Relaxed point defects in CdCu2O4 (Fddd)

Each is one defect in a periodic cell, named by the atoms that it adds and removes. Nearby atoms may have rearranged, and its site needn't be the most stable one. Unless it was free, the lattice is the bulk crystal's, which may come from another functional.

One O vacancy (Cd10Cu20O39, charge +2), relaxed in r2SCAN:
69
Lattice="-4.2377 6.749 -5.8182 4.2377 -6.749 -5.8182 -8.4755 -3.3745 -5.8182" pbc="T T T"
O -6.51 -5.008 -14.792
Cu -3.966 -1.672 -13.929
Cd -9.633 -0.583 -13.073
Cd -5.311 -4.436 -13.044
O -4.682 -1.828 -12.107
O -6.232 0.056 -12.019
O -4.707 -8.636 -11.82
O -6.174 -6.665 -11.825
O -1.938 -3.35 -11.779
Cu -4.395 0.003 -11.755
Cu -4.354 -6.831 -11.704
Cu -6.508 -1.75 -11.749
O -8.938 1.603 -11.684
O -6.773 -3.546 -11.625
O -2.587 -0.16 -11.558
Cu -2.213 -5.147 -11.505
O -8.304 -1.627 -11.538
Cu -10.756 1.716 -11.468
O -4.039 -5.066 -11.361
Cd -3.122 -2.257 -10.265
Cd -7.387 0.996 -10.241
Cd -3.234 -8.871 -10.108
O -2.251 -4.927 -9.035
O -6.511 -1.597 -8.989
Cu -4.068 -5.077 -8.882
O -8.012 -3.549 -8.919
O 0.392 -3.507 -8.912
Cu -8.342 -1.736 -8.882
O -3.78 -0.156 -8.874
O -2.283 1.799 -8.906
Cu -6.193 -3.395 -8.789
Cu 0.147 -1.683 -8.837
Cu -10.492 -0.079 -8.821
Cu -4.109 1.661 -8.818
O -3.726 -6.92 -8.666
O -5.883 -5.209 -8.659
O -4.376 -3.275 -8.746
Cu -1.957 0.015 -8.671
O -8.672 0.053 -8.669
O -5.938 1.522 -8.658
Cu -6.226 3.356 -8.666
O -1.666 -1.797 -8.622
O -0.109 0.126 -8.575
O -4.413 3.45 -8.632
O -8.054 3.307 -8.507
Cu -1.967 -6.631 -8.275
O -0.153 -6.648 -8.337
Cd -1.076 -3.923 -7.307
Cd -5.303 -0.692 -7.32
O -0.43 -1.864 -5.966
O -1.944 0.072 -6.035
Cu -0.131 -0.05 -5.933
O -4.635 1.499 -5.895
Cu 1.96 -5.085 -5.806
Cu -4.402 -3.344 -5.763
O -6.225 -3.217 -5.757
Cu -2.254 -1.716 -5.785
Cu -4.359 3.325 -5.799
O 0.13 -4.97 -5.658
O -2.579 -3.528 -5.676
O -4.066 -1.547 -5.653
O -6.771 -0.237 -5.679
O -2.536 3.272 -5.635
O -4.114 5.133 -5.603
Cd 1.058 -2.349 -4.382
Cd -3.241 0.754 -4.334
O -2.279 -1.579 -3.066
O -1.697 1.484 -2.895
Cd -0.953 -0.623 -1.455

One O vacancy (Cd10Cu20O39, charge +1, atomic moments summing to 0.9 μB), relaxed in r2SCAN:
69
Lattice="-4.2377 6.749 -5.8182 4.2377 -6.749 -5.8182 -8.4755 -3.3745 -5.8182" pbc="T T T"
O -6.511 -5.005 -14.787
Cu -3.967 -1.689 -13.994
Cd -5.296 -4.412 -13.054
Cd -9.61 -0.572 -13.074
O -4.679 -1.834 -12.121
O -6.233 0.062 -12.007
O -4.711 -8.636 -11.816
O -6.185 -6.667 -11.816
O -1.944 -3.346 -11.792
Cu -6.504 -1.746 -11.755
Cu -4.395 -0.003 -11.774
Cu -4.365 -6.828 -11.697
O -8.945 1.607 -11.684
O -6.774 -3.546 -11.634
O -2.587 -0.166 -11.558
Cu -2.222 -5.14 -11.505
O -8.304 -1.628 -11.536
Cu -10.762 1.723 -11.472
O -4.049 -5.06 -11.366
Cd -3.134 -2.271 -10.268
Cd -7.373 1.009 -10.247
Cd -3.233 -8.858 -10.098
O -2.258 -4.889 -9.035
O -6.5 -1.596 -8.971
Cu -4.064 -5.087 -8.876
O -8.01 -3.546 -8.91
O 0.403 -3.519 -8.894
Cu -8.331 -1.73 -8.874
O -3.777 -0.162 -8.873
O -2.279 1.794 -8.894
Cu -6.19 -3.396 -8.779
Cu 0.147 -1.692 -8.831
Cu -10.481 -0.073 -8.814
Cu -4.103 1.655 -8.817
O -3.752 -6.934 -8.718
O -5.887 -5.21 -8.656
O -4.375 -3.28 -8.736
Cu -1.955 0.01 -8.673
O -8.659 0.062 -8.675
Cu -6.218 3.345 -8.652
O -1.667 -1.803 -8.629
O -0.109 0.117 -8.575
O -5.931 1.513 -8.648
O -8.053 3.276 -8.564
O -4.403 3.444 -8.611
O -0.133 -6.669 -8.337
Cu -1.962 -6.642 -8.315
Cd -1.095 -3.934 -7.308
Cd -5.294 -0.678 -7.31
O -0.436 -1.868 -5.957
O -1.95 0.073 -6.001
Cu -0.134 -0.051 -5.924
O -4.642 1.501 -5.903
Cu 1.953 -5.091 -5.805
Cu -4.408 -3.341 -5.754
O -6.232 -3.208 -5.757
Cu -2.258 -1.713 -5.76
Cu -4.362 3.329 -5.812
O 0.125 -4.974 -5.655
O -2.584 -3.529 -5.666
O -6.779 -0.229 -5.688
O -4.072 -1.546 -5.634
O -2.54 3.277 -5.647
O -4.12 5.138 -5.6
Cd 1.054 -2.346 -4.373
Cd -3.261 0.791 -4.318
O -2.245 -1.594 -3.063
O -1.684 1.494 -2.895
Cd -0.96 -0.624 -1.455

One Cu vacancy (Cd10Cu19O40, charge -3), relaxed in r2SCAN:
69
Lattice="-4.2377 6.749 -5.8182 4.2377 -6.749 -5.8182 -8.4755 -3.3745 -5.8182" pbc="T T T"
Cd -7.499 -2.676 -16.041
O -6.1 -1.836 -14.565
O -6.699 -4.995 -14.532
Cu -4.26 -1.714 -14.515
Cd -5.245 -4.162 -13.05
Cd -9.449 -0.696 -13.05
O -4.653 -2.08 -12.176
O -6.189 0.111 -11.943
O -4.514 -8.605 -11.829
O -6.001 -6.658 -11.777
Cu -6.362 -1.676 -11.787
O -8.781 1.518 -11.786
Cu -4.201 -6.795 -11.667
O -1.868 -3.212 -11.68
Cu -2.138 -5.026 -11.553
Cu -10.594 1.687 -11.637
O -3.952 -4.991 -11.458
O -6.71 -3.466 -11.499
O -8.196 -1.52 -11.446
O -2.283 -0.111 -11.332
Cd -3.351 -1.927 -10.439
Cd -7.353 0.701 -10.236
O -3.958 -6.824 -8.95
O -8.167 3.233 -8.955
Cu -4.184 -4.991 -8.889
O -2.355 -4.961 -8.854
O -8.168 -3.493 -8.855
Cu -6.331 -3.337 -8.854
O -6.655 -1.524 -8.875
Cu -2.138 -6.772 -8.81
O -4.508 -3.174 -8.827
O -3.918 -0.106 -8.807
Cu -4.212 1.713 -8.758
O -6.011 -5.129 -8.743
Cu -8.473 -1.688 -8.729
O -6.041 1.572 -8.651
O -2.373 1.836 -8.707
Cu -6.355 3.374 -8.729
O -0.316 -6.644 -8.65
O 0.274 -3.575 -8.63
Cu 2.097 -3.413 -8.604
O -1.88 -1.788 -8.603
Cu -0.05 -1.757 -8.567
Cu -2.096 0.023 -8.643
O -8.779 0.117 -8.602
O -0.276 0.075 -8.505
O -4.542 3.516 -8.503
Cd -5.291 -0.846 -7.261
Cd -0.884 -4.822 -7.018
O -6.019 -3.269 -5.988
O -0.284 -1.76 -5.998
O -1.869 0.103 -5.965
Cu -4.195 -3.425 -5.854
Cu -2.097 -1.725 -5.904
O -4.565 1.62 -5.917
O -2.368 -3.539 -5.778
Cu -0.034 0.044 -5.791
Cu -4.279 3.423 -5.785
Cu 2.128 -5.074 -5.668
O -3.909 -1.622 -5.723
O -6.604 -0.105 -5.674
O -3.932 5.229 -5.669
O -2.456 3.267 -5.649
O 0.42 -4.67 -5.277
Cd 1.012 -2.586 -4.407
Cd -3.181 0.846 -4.378
O -2.431 -1.573 -2.988
O -1.816 1.523 -2.764
Cd -1.119 -0.7 -1.404

One Cu vacancy (Cd10Cu19O40, charge -2, atomic moments summing to 0.9 μB), relaxed in r2SCAN:
69
Lattice="-4.2377 6.749 -5.8182 4.2377 -6.749 -5.8182 -8.4755 -3.3745 -5.8182" pbc="T T T"
Cd -7.479 -2.684 -16.027
O -6.7 -5 -14.525
O -6.095 -1.833 -14.538
Cu -4.256 -1.71 -14.518
Cd -5.241 -4.166 -13.052
Cd -9.469 -0.687 -13.065
O -4.635 -2.05 -12.156
O -6.202 0.154 -11.935
O -4.533 -8.626 -11.807
O -6.024 -6.698 -11.763
Cu -6.339 -1.633 -11.775
O -8.779 1.524 -11.791
Cu -4.22 -6.813 -11.653
O -1.873 -3.225 -11.686
Cu -2.151 -5.039 -11.551
Cu -8.491 -3.312 -11.622
Cu -10.594 1.687 -11.637
O -3.968 -5.008 -11.455
O -6.688 -3.427 -11.512
O -8.178 -1.499 -11.469
O -2.27 -0.155 -11.341
Cd -3.33 -1.965 -10.411
Cd -7.385 0.736 -10.204
O -3.957 -6.825 -8.95
Cu -4.182 -4.992 -8.891
O -2.353 -4.964 -8.869
O -8.158 -3.488 -8.876
Cu -6.326 -3.331 -8.861
O -6.655 -1.519 -8.882
O -8.169 3.235 -8.944
Cu -2.136 -6.772 -8.817
O -6.009 -5.124 -8.75
O -4.503 -3.176 -8.828
O -3.918 -0.109 -8.811
Cu -4.216 1.709 -8.756
Cu -8.473 -1.688 -8.729
O -2.377 1.832 -8.735
Cu -6.355 3.374 -8.729
O -0.315 -6.641 -8.644
O 0.269 -3.574 -8.629
Cu 2.092 -3.418 -8.596
O -1.88 -1.786 -8.588
Cu -0.051 -1.757 -8.566
Cu -2.098 0.023 -8.637
O -8.788 0.112 -8.581
O -6.043 1.572 -8.64
O -0.277 0.075 -8.507
O -4.541 3.513 -8.513
Cd -5.295 -0.841 -7.258
Cd -0.903 -4.785 -7.045
O -6.017 -3.269 -5.99
O -0.268 -1.742 -6.002
O -1.85 0.117 -5.97
Cu -4.191 -3.417 -5.856
Cu -2.085 -1.711 -5.906
O -4.574 1.614 -5.913
O -2.363 -3.526 -5.772
Cu -4.284 3.416 -5.783
Cu 2.103 -5.117 -5.679
O -3.899 -1.615 -5.726
O -6.623 -0.118 -5.668
O -3.934 5.223 -5.665
O -2.457 3.267 -5.648
O 0.4 -4.7 -5.298
Cd 1.006 -2.582 -4.405
Cd -3.177 0.842 -4.38
O -2.429 -1.573 -2.999
O -1.816 1.518 -2.757
Cd -1.086 -0.736 -1.436

One Cd vacancy (Cd9Cu20O40, charge -2), relaxed in r2SCAN:
69
Lattice="-4.2377 6.749 -5.8182 4.2377 -6.749 -5.8182 -8.4755 -3.3745 -5.8182" pbc="T T T"
O -6.63 -4.971 -14.702
Cu -4.239 -1.679 -14.472
O -6.03 -1.816 -14.283
Cd -5.322 -4.237 -13.097
Cd -9.521 -0.834 -13.1
O -4.57 -8.569 -11.913
O -6.033 -6.626 -11.8
O -1.818 -3.249 -11.812
O -4.532 -1.779 -11.752
O -8.795 1.576 -11.805
O -6.075 0.138 -11.745
Cu -4.215 -6.803 -11.61
Cu -8.47 -3.379 -11.647
Cu -6.357 -1.677 -11.648
Cu -4.252 0.031 -11.611
Cu -10.612 1.747 -11.613
O -3.94 -4.966 -11.486
O -6.649 -3.487 -11.495
O -8.179 -1.568 -11.499
O -2.439 -0.105 -11.493
Cd -3.138 -2.508 -10.197
Cd -7.439 0.901 -10.181
O -3.967 -6.85 -8.883
O -2.41 -4.964 -8.907
O -8.169 -3.504 -8.88
O 0.287 -3.478 -8.911
O -6.667 -1.567 -8.881
Cu -2.138 -6.8 -8.769
Cu -4.227 -5.056 -8.753
Cu 0.017 -1.642 -8.77
O -3.967 -0.144 -8.836
O -2.443 1.79 -8.821
O -8.163 3.263 -8.818
Cu -6.349 -3.373 -8.736
Cu -8.487 -1.698 -8.736
Cu -2.125 -0.018 -8.661
Cu -4.257 1.662 -8.689
Cu -6.35 3.393 -8.69
O -0.324 -6.626 -8.568
O -6.051 -5.179 -8.617
O -4.52 -3.242 -8.635
O -1.799 -1.82 -8.574
O -8.786 0.109 -8.62
O -6.082 1.576 -8.562
O -4.524 3.479 -8.563
O -0.334 0.122 -8.472
Cd -1.064 -4.214 -7.305
Cd -5.338 -0.907 -7.238
O -6.023 -3.233 -6.092
O -4.53 1.565 -5.994
Cu 2.122 -5.051 -5.866
Cu -4.24 -3.375 -5.859
O -0.284 -1.818 -5.924
O -1.821 0.102 -5.932
Cu -2.107 -1.706 -5.791
Cu -6.357 1.687 -5.833
Cu -4.227 3.377 -5.837
O 0.286 -4.908 -5.67
O -2.406 -3.516 -5.664
O -3.919 -1.571 -5.675
O -6.628 -0.102 -5.654
O -2.408 3.286 -5.669
O -3.963 5.167 -5.661
Cd 1.073 -2.594 -4.36
Cd -3.227 0.809 -4.375
O -2.399 -1.549 -3.018
Cu -2.133 3.358 -2.938
O -1.84 1.545 -2.817
Cd -1.031 -0.785 -1.42

One Cd vacancy (Cd9Cu20O40, charge -1, atomic moments summing to 0.9 μB), relaxed in r2SCAN:
69
Lattice="-4.2377 6.749 -5.8182 4.2377 -6.749 -5.8182 -8.4755 -3.3745 -5.8182" pbc="T T T"
O -6.629 -4.976 -14.707
Cu -4.248 -1.685 -14.48
O -6.039 -1.811 -14.287
Cd -5.321 -4.258 -13.09
Cd -9.522 -0.812 -13.093
O -4.569 -8.57 -11.904
O -6.031 -6.63 -11.784
O -1.822 -3.252 -11.808
O -4.533 -1.782 -11.767
O -6.074 0.136 -11.757
O -8.796 1.578 -11.787
Cu -8.468 -3.377 -11.653
Cu -6.357 -1.679 -11.652
Cu -4.212 -6.806 -11.594
Cu -4.252 0.025 -11.617
Cu -10.615 1.748 -11.6
O -3.938 -4.978 -11.48
O -6.648 -3.487 -11.496
O -8.179 -1.569 -11.501
O -2.438 -0.108 -11.5
Cd -3.149 -2.511 -10.199
Cd -7.431 0.886 -10.175
O -3.969 -6.844 -8.886
O -2.412 -4.967 -8.903
O -8.17 -3.505 -8.88
O 0.289 -3.474 -8.908
O -6.667 -1.567 -8.88
Cu -2.141 -6.797 -8.777
Cu 0.02 -1.644 -8.779
O -3.95 -0.134 -8.843
O -2.436 1.797 -8.818
O -8.173 3.258 -8.816
Cu -4.23 -5.051 -8.749
Cu -6.35 -3.371 -8.732
Cu -8.486 -1.702 -8.733
Cu -2.117 -0.01 -8.667
Cu -4.253 1.67 -8.69
Cu -6.358 3.387 -8.691
O -0.325 -6.628 -8.58
O -6.052 -5.175 -8.606
O -4.523 -3.238 -8.621
O -1.797 -1.815 -8.586
O -8.784 0.103 -8.608
O -6.078 1.573 -8.559
O -4.532 3.484 -8.561
O -0.326 0.119 -8.477
Cd -1.062 -4.215 -7.306
Cd -5.333 -0.883 -7.248
O -6.022 -3.235 -6.086
O -1.817 0.107 -5.952
O -4.528 1.566 -5.99
Cu 2.123 -5.055 -5.857
Cu -4.239 -3.371 -5.854
O -0.283 -1.815 -5.94
Cu -2.106 -1.699 -5.808
Cu -6.354 1.685 -5.828
Cu -4.232 3.377 -5.831
O 0.295 -4.914 -5.674
O -2.412 -3.509 -5.671
O -3.92 -1.567 -5.685
O -2.412 3.296 -5.662
O -3.966 5.169 -5.654
O -6.625 -0.105 -5.648
Cd 1.066 -2.58 -4.356
Cd -3.215 0.809 -4.379
O -2.417 -1.557 -3.027
Cu -2.13 3.353 -2.935
O -1.838 1.54 -2.804
Cd -1.037 -0.809 -1.43

One interstitial Cu atom (Cd10Cu21O40, charge +1), loosely relaxed in r2SCAN:
71
Lattice="-4.2377 6.749 -5.8182 4.2377 -6.749 -5.8182 -8.4755 -3.3745 -5.8182" pbc="T T T"
Cd -7.68 -2.209 -16.008
Cu -6.313 -6.719 -14.475
O -6.586 -4.892 -14.481
Cu -4.21 -1.649 -14.465
O -6.043 -1.82 -14.429
Cd -9.522 -0.905 -13.117
Cd -5.294 -4.125 -12.788
O -4.618 -8.578 -11.98
O -6.134 -6.632 -11.869
O -6.095 0.096 -11.856
O -8.811 1.496 -11.912
O -4.591 -1.848 -11.753
Cu -10.661 1.596 -11.754
Cu -4.313 -6.772 -11.743
O -1.901 -3.338 -11.736
Cu -4.281 -0.026 -11.668
Cu -6.413 -1.684 -11.564
Cu -2.184 -5.134 -11.528
O -2.457 -0.131 -11.534
O -8.232 -1.537 -11.417
O -3.995 -5.021 -11.307
O -6.731 -3.473 -11.289
Cd -7.443 0.823 -10.259
Cd -3.183 -2.48 -10.134
Cu -9.771 2.988 -9.815
O -3.912 -0.13 -8.966
O -2.405 1.822 -8.954
O -3.93 -6.919 -8.893
O -2.422 -4.954 -8.916
O -8.176 -3.487 -8.875
O 0.349 -3.433 -8.863
O -6.631 -1.577 -8.869
Cu -4.246 -5.099 -8.769
Cu -2.1 0.024 -8.758
Cu -4.23 1.679 -8.835
Cu -2.108 -6.749 -8.72
Cu -6.351 -3.386 -8.742
Cu -8.453 -1.677 -8.737
Cu 0.038 -1.631 -8.683
O -6.05 1.528 -8.668
O -8.226 3.259 -8.699
Cu -6.357 3.343 -8.725
O -0.283 -6.596 -8.581
O -6.071 -5.197 -8.587
O -1.785 -1.774 -8.584
O -8.725 0.135 -8.564
O -0.287 0.18 -8.551
O -4.538 3.469 -8.616
O -4.529 -3.296 -8.537
Cd -1.027 -4.231 -7.344
Cd -5.31 -0.677 -7.33
Cu -4.251 -3.413 -6.079
O -1.868 0.119 -5.993
O -4.619 1.481 -5.969
Cu 2.049 -5.074 -5.897
O -0.327 -1.778 -5.946
Cu -2.153 -1.696 -5.899
Cu -4.314 3.296 -5.868
O -2.446 -3.512 -5.814
O -6.108 -3.328 -5.818
O -3.973 -1.618 -5.832
O -2.493 3.177 -5.792
O 0.242 -4.969 -5.683
O -6.739 -0.203 -5.694
Cu -0.064 0.021 -5.725
O -3.99 5.094 -5.694
Cd 1.053 -2.529 -4.379
Cd -3.173 0.881 -4.383
O -2.407 -1.588 -3.036
O -1.807 1.597 -2.812
Cd -1.048 -0.828 -1.467

One interstitial Cu atom (Cd10Cu21O40, charge +2, atomic moments summing to 1 μB), relaxed in r2SCAN:
71
Lattice="-4.2377 6.749 -5.8182 4.2377 -6.749 -5.8182 -8.4755 -3.3745 -5.8182" pbc="T T T"
O -6.512 -4.843 -14.621
O -5.992 -1.825 -14.438
Cu -4.163 -1.633 -14.369
Cd -9.522 -0.885 -13.113
Cd -5.371 -4.198 -12.769
O -4.664 -8.576 -11.994
O -6.167 -6.611 -11.898
O -6.129 0.052 -11.898
O -8.872 1.473 -11.887
Cu -4.35 -6.775 -11.754
O -1.947 -3.354 -11.726
O -4.617 -1.858 -11.734
Cu -4.319 -0.031 -11.676
Cu -10.718 1.556 -11.694
Cu -6.442 -1.717 -11.564
Cu -2.23 -5.143 -11.499
O -2.494 -0.109 -11.542
O -8.264 -1.581 -11.419
O -4.037 -5.033 -11.272
O -6.768 -3.508 -11.276
Cd -7.401 0.845 -10.305
Cd -3.468 -8.884 -10.187
Cd -3.207 -2.458 -10.117
Cu -9.57 3.143 -9.832
O -3.879 -0.147 -8.976
O -2.372 1.81 -8.968
O -3.884 -6.917 -8.859
O -2.393 -4.961 -8.886
O -8.15 -3.483 -8.855
O 0.405 -3.41 -8.928
O -6.6 -1.585 -8.862
Cu -4.193 1.667 -8.865
Cu -4.221 -5.102 -8.751
Cu -8.423 -1.669 -8.76
Cu 0.095 -1.609 -8.797
Cu -2.07 0.013 -8.767
Cu -2.06 -6.748 -8.701
Cu -6.326 -3.386 -8.715
Cu -10.493 0.065 -8.743
O -6.018 1.525 -8.698
Cu -6.334 3.333 -8.672
O -0.236 -6.587 -8.581
O -6.049 -5.201 -8.575
O -1.717 -1.786 -8.616
O -8.678 0.151 -8.615
O -0.255 0.177 -8.571
O -8.199 3.267 -8.558
O -4.527 3.449 -8.609
O -4.505 -3.306 -8.46
Cd -0.982 -4.121 -7.369
Cd -5.322 -0.591 -7.338
Cu -4.311 -3.434 -6.165
O -1.903 0.083 -6.001
O -4.669 1.452 -5.969
Cu 1.998 -5.055 -5.927
O -0.373 -1.824 -5.925
O -4.023 -1.656 -5.865
Cu -2.197 -1.726 -5.884
Cu -4.367 3.267 -5.867
O -2.506 -3.543 -5.849
O -2.54 3.139 -5.803
O 0.192 -4.967 -5.698
O -6.173 -3.38 -5.685
O -6.779 -0.217 -5.689
Cu -0.1 -0.02 -5.735
O -4.039 5.058 -5.643
Cd 1.063 -2.493 -4.369
Cd -3.164 0.934 -4.4
O -2.364 -1.599 -2.969
O -1.779 1.636 -2.842
Cd -1.018 -0.767 -1.424

One interstitial Cd atom (Cd11Cu20O40, charge +2), relaxed in r2SCAN:
71
Lattice="-4.2377 6.749 -5.8182 4.2377 -6.749 -5.8182 -8.4755 -3.3745 -5.8182" pbc="T T T"
Cd -7.449 -2.406 -16.003
O -6.508 -5.078 -14.57
O -5.967 -1.89 -14.447
Cd -9.602 -0.732 -13.313
Cd -5.295 -4.037 -13.025
O -6.201 0.084 -12.057
O -8.901 1.656 -12.002
Cu -4.366 -0.051 -11.89
Cu -10.743 1.798 -11.859
O -1.906 -3.254 -11.777
O -4.691 -1.863 -11.836
O -4.726 -8.56 -11.664
O -6.233 -6.656 -11.732
Cu -6.509 -1.681 -11.673
Cu -4.389 -6.744 -11.584
O -8.336 -1.52 -11.608
Cu -2.223 -5.057 -11.54
O -6.815 -3.471 -11.475
O -2.598 -0.163 -11.471
O -4.053 -4.943 -11.421
Cd -6.302 1.502 -10.451
Cd -8.929 0.274 -10.377
Cd -3.232 -2.334 -10.22
O -3.842 -6.926 -8.958
O -2.315 -5.022 -9.001
O -2.356 1.692 -8.999
Cu -4.136 -5.106 -8.864
O 0.427 -3.577 -8.893
O -6.589 -1.629 -8.862
O -8.079 -3.574 -8.81
Cu 0.136 -1.751 -8.796
O -8.057 3.175 -8.817
Cu -2.023 -6.817 -8.742
O -5.957 -5.239 -8.661
Cu -6.249 -3.424 -8.743
O -3.862 -0.192 -8.737
Cu -2.025 -0.09 -8.703
O -4.43 -3.307 -8.641
O -1.691 -1.9 -8.648
Cu -8.374 -1.792 -8.553
O -0.204 0.036 -8.584
Cu -4.117 1.619 -8.569
O -0.204 -6.723 -8.542
Cu -6.262 3.342 -8.472
O -4.416 3.429 -8.456
Cu 2.163 -3.492 -8.338
O -8.693 -0.001 -8.261
O -5.948 1.504 -8.345
Cd -1.163 -3.989 -7.449
Cd -5.397 -0.743 -7.215
O -6.186 -3.15 -6.064
Cu -4.37 -3.306 -5.897
O -0.444 -1.77 -5.922
O -1.97 0.156 -5.93
O -4.62 1.598 -5.879
O 0.063 -4.988 -5.794
O -2.548 -3.452 -5.804
Cu -0.155 0.032 -5.84
O -2.454 3.349 -5.826
Cu -4.324 3.409 -5.826
Cu 1.925 -5.076 -5.685
Cu -2.254 -1.636 -5.746
O -4.046 5.226 -5.679
O -4.072 -1.537 -5.581
O -6.793 -0.122 -5.631
Cd 0.951 -2.365 -4.323
Cd -3.225 0.991 -4.28
Cu -4.143 -1.765 -2.97
O -2.318 -1.651 -3.043
O -1.744 1.432 -2.628
Cd -1.147 -0.684 -1.421

O in place of one Cu atom (Cd10Cu19O41, charge +1), loosely relaxed in r2SCAN:
70
Lattice="-4.2377 6.749 -5.8182 4.2377 -6.749 -5.8182 -8.4755 -3.3745 -5.8182" pbc="T T T"
Cd -7.425 -2.353 -16.016
O -6.525 -5.044 -14.749
O -5.894 -1.85 -14.464
Cd -5.355 -4.123 -13.125
Cd -9.563 -0.507 -13.13
O -4.67 -8.593 -11.767
O -6.171 -6.672 -11.799
O -2.015 -3.258 -11.788
O -4.82 -0.164 -11.789
O -6.274 0.081 -11.777
Cu -4.368 -6.779 -11.711
O -4.803 -1.619 -11.728
O -8.934 1.463 -11.75
Cu -2.288 -5.057 -11.572
O -6.841 -3.523 -11.581
Cu -6.642 -1.72 -11.615
O -4.105 -4.969 -11.489
O -8.435 -1.65 -11.55
Cu -10.763 1.634 -11.543
O -2.397 -0.143 -11.365
Cd -3.128 -2.059 -10.228
Cd -7.482 1.176 -10.087
O -3.763 -6.881 -8.864
Cu -4.043 -5.055 -8.886
O -2.21 -4.975 -8.882
O -6.509 -1.614 -8.936
Cu -1.942 -6.78 -8.763
O -8.023 -3.559 -8.846
O 0.422 -3.589 -8.782
Cu -6.192 -3.41 -8.755
Cu 0.133 -1.763 -8.751
Cu -8.322 -1.743 -8.799
O -3.757 -0.167 -8.781
Cu -4.074 1.648 -8.831
O -2.241 1.766 -8.844
O -8.017 3.198 -8.77
O -0.128 -6.688 -8.718
O -5.87 -5.219 -8.72
O -4.371 -3.26 -8.741
Cu -10.466 -0.083 -8.658
O -8.646 0.046 -8.575
Cu -1.937 -0.024 -8.602
O -0.111 0.045 -8.552
O -5.897 1.508 -8.586
Cu -6.19 3.334 -8.572
O -1.671 -1.842 -8.533
O -4.375 3.432 -8.463
Cd -5.328 -0.638 -7.291
Cd -0.92 -4.25 -7.135
O -2.012 0.003 -6.055
O -6.213 -3.33 -6.009
Cu -4.398 -3.462 -5.948
O -0.458 -1.885 -5.947
Cu -0.202 -0.079 -5.942
O -4.713 1.558 -5.943
Cu -4.424 3.366 -5.874
Cu -2.283 -1.794 -5.831
O -2.579 -3.617 -5.749
O -4.097 -1.68 -5.728
O -6.781 -0.135 -5.702
O -2.605 3.195 -5.681
Cu 1.978 -5.091 -5.639
O -4.098 5.15 -5.644
O 0.266 -4.651 -5.298
Cd 0.997 -2.427 -4.361
Cd -3.141 1.058 -4.443
Cu -4.068 -1.732 -2.989
O -2.245 -1.632 -3.024
O -1.67 1.477 -2.812
Cd -1.089 -0.545 -1.422

O in place of one Cu atom (Cd10Cu19O41, charge -1), loosely relaxed in r2SCAN:
70
Lattice="-4.2377 6.749 -5.8182 4.2377 -6.749 -5.8182 -8.4755 -3.3745 -5.8182" pbc="T T T"
Cd -7.491 -2.589 -16.002
O -6.673 -5.009 -14.591
O -6.016 -1.825 -14.52
Cd -5.308 -4.131 -13.086
Cd -9.511 -0.68 -13.061
O -3.748 -0.567 -12.303
O -6.311 0.313 -11.855
O -4.651 -8.689 -11.776
O -6.078 -6.705 -11.751
O -1.927 -3.257 -11.757
O -8.861 1.578 -11.771
Cu -4.286 -6.85 -11.685
O -4.482 -1.649 -11.685
Cu -2.187 -5.083 -11.643
Cu -8.419 -3.274 -11.643
Cu -6.345 -1.453 -11.64
Cu -10.671 1.732 -11.625
O -4.007 -5.026 -11.532
O -6.567 -3.299 -11.5
O -8.179 -1.463 -11.491
O -2.578 -0.237 -11.504
Cd -3.077 -2.456 -10.062
Cd -7.446 0.939 -10.14
O -8.152 -3.481 -9.012
O -3.947 -6.886 -8.947
Cu -2.12 -6.771 -8.874
O -2.41 -4.952 -8.908
O -6.628 -1.556 -8.921
O -8.138 3.24 -8.876
O -0.308 -6.635 -8.84
Cu -4.234 -5.074 -8.819
Cu -6.335 -3.374 -8.847
Cu -8.45 -1.682 -8.79
O -3.885 -0.123 -8.757
O -2.364 1.798 -8.781
O -6.061 -5.182 -8.699
Cu -4.203 1.686 -8.697
Cu -6.32 3.373 -8.656
O 0.281 -3.57 -8.627
Cu 2.108 -3.426 -8.6
O -4.526 -3.268 -8.628
Cu -2.078 0.008 -8.555
Cu -0.002 -1.751 -8.524
O -8.773 0.104 -8.549
O -0.247 0.077 -8.496
O -6.032 1.566 -8.521
O -1.824 -1.798 -8.396
O -4.515 3.497 -8.432
Cd -5.321 -0.861 -7.263
Cd -0.993 -4.715 -7.063
O -6.072 -3.223 -5.97
O -0.232 -1.703 -5.987
O -1.781 0.156 -5.994
O -4.599 1.61 -5.962
Cu -4.231 -3.365 -5.859
Cu -2.071 -1.672 -5.882
Cu -4.33 3.419 -5.835
Cu 1.987 -5.096 -5.677
O -2.406 -3.482 -5.743
O -3.9 -1.568 -5.698
O -6.686 -0.158 -5.699
O -2.512 3.289 -5.665
O -4.035 5.232 -5.68
O 0.314 -4.624 -5.312
Cd -3.124 0.963 -4.456
Cd 0.944 -2.589 -4.372
Cu -4.197 -1.688 -3.064
O -2.358 -1.579 -3.084
O -1.791 1.509 -2.766
Cd -1.008 -0.712 -1.529
